Relaxed structures: Pm-3m LaZn(100) on Ibam SiSe2(010)

5 cells of LaZn(100) on 2 of SiSe2(010), with [02-1] along [101]; the film is strained by +1.7% and −1.0% in the plane and −0.5% along its normal. The learned potential PET-MAD placed the film on the substrate, for up to three pairs of terminations. DFT then relaxed up to 6 Å on each side of the interface, with the rest of the substrate held and the rest of the film rigid, and the same atoms of each slab alone.

The interface (20 La, 32 Se, 16 Si and 20 Zn atoms), relaxed in r2SCAN+rVV10:
88
Lattice="5.8508 6.0077 0 -5.8508 6.0077 0 0 0 46.08" pbc="T T F"
Se -0.002 4.267 7.025
Se -2.926 7.778 7.015
Se 2.925 7.778 7.015
Se -0.002 10.275 7.025
Si -1.464 3.014 8.245
Si 1.46 3.014 8.242
Si -1.464 9.022 8.245
Si 1.459 9.021 8.242
Se 0 1.739 9.445
Se 0 7.747 9.445
Se -2.929 4.278 9.454
Se 2.922 4.278 9.454
Se 0 4.725 11.909
Se -2.925 7.29 11.909
Se 2.925 7.29 11.909
Se 0 10.733 11.909
Si -4.388 6.008 13.105
Si -1.463 6.008 13.105
Si 1.463 6.008 13.105
Si 4.388 6.008 13.105
Se 0 1.283 14.301
Se -2.925 4.725 14.301
Se 2.925 4.725 14.301
Se 0 7.29 14.301
Se 0 4.287 16.729
Se -2.925 7.729 16.729
Se 2.925 7.729 16.729
Se 0 10.294 16.729
Si -1.463 3.004 17.925
Si 1.463 3.004 17.925
Si -1.463 9.012 17.925
Si 1.463 9.012 17.925
Se 0 1.721 19.122
Se -2.925 4.287 19.122
Se 2.925 4.287 19.122
Se 0 7.729 19.122
Se 0.093 4.94 21.381
Se 3.436 6.621 21.924
Se -2.096 8.795 22.321
Se 0.812 10.508 22.483
Si -1.825 4.355 22.575
Si 1.25 6.436 22.668
Si 4.418 4.897 23.215
Si 0.01 8.44 23.401
Se -1.97 5.97 24.36
Se 1.489 5.195 24.669
Se 0.388 1.586 24.913
Se 2.741 8.563 25.043
La -2.779 8.689 25.265
La -4.629 4.902 25.55
La -0.778 3.918 26.162
La 3.89 6.199 26.171
La 0.286 7.408 26.376
Zn 0.692 1.409 27.816
Zn 2.64 8.818 27.901
Zn -0.992 9.804 27.902
Zn 1.722 4.753 28.038
Zn -2.295 6.22 27.994
La 0.431 7.169 29.606
La -4.506 4.928 29.683
La 3.914 6.458 29.679
La -0.863 3.773 29.757
La -3.091 8.598 29.787
Zn 0.348 1.377 31.598
Zn 1.519 4.982 31.598
Zn -1.992 6.183 31.598
Zn 2.689 8.586 31.598
Zn -0.822 9.788 31.598
La -0.822 3.78 33.457
La -4.332 4.982 33.457
La 3.859 6.183 33.457
La 0.348 7.385 33.457
La -3.162 8.586 33.457
Zn 0.354 1.379 35.313
Zn 1.524 4.983 35.313
Zn -1.986 6.185 35.313
Zn 2.695 8.588 35.313
Zn -0.816 9.79 35.313
La -0.82 3.772 37.165
La -4.33 4.974 37.165
La 3.861 6.175 37.165
La 0.351 7.377 37.165
La -3.16 8.578 37.165
Zn 0.354 1.37 38.816
Zn 1.524 4.975 38.816
Zn -1.986 6.176 38.816
Zn 2.694 8.579 38.816
Zn -0.816 9.781 38.816

The strained slab of Pm-3m LaZn(100) alone (20 La and 20 Zn atoms), relaxed in r2SCAN+rVV10:
40
Lattice="5.8508 6.0077 0 -5.8508 6.0077 0 0 0 25.6" pbc="T T F"
La 2.943 3.178 6.536
La -0.565 4.382 6.532
La -4.077 5.58 6.536
La 4.114 6.784 6.532
La 0.603 7.986 6.536
Zn 0.602 1.974 8.154
Zn -2.902 3.175 8.153
Zn 1.777 5.58 8.154
Zn -1.735 6.78 8.154
Zn -0.568 10.389 8.155
La 2.947 3.175 10.019
La -0.561 4.378 10.018
La -4.072 5.578 10.019
La 4.118 6.781 10.021
La 0.608 7.983 10.017
Zn 0.606 1.976 11.86
Zn -2.904 3.177 11.86
Zn 1.776 5.58 11.86
Zn -1.734 6.782 11.86
Zn -0.564 10.387 11.86
La 2.946 3.178 13.719
La -0.564 4.379 13.719
La -4.075 5.58 13.719
La 4.117 6.782 13.719
La 0.606 7.984 13.719
Zn 0.612 1.978 15.575
Zn -2.899 3.179 15.575
Zn 1.782 5.582 15.575
Zn -1.728 6.784 15.575
Zn -0.558 10.389 15.575
La 2.948 3.169 17.427
La -0.562 4.371 17.427
La -4.073 5.572 17.427
La 4.118 6.774 17.427
La 0.608 7.976 17.427
Zn 0.612 1.969 19.078
Zn -2.899 3.17 19.078
Zn 1.782 5.574 19.078
Zn -1.729 6.775 19.078
Zn -0.559 10.38 19.078
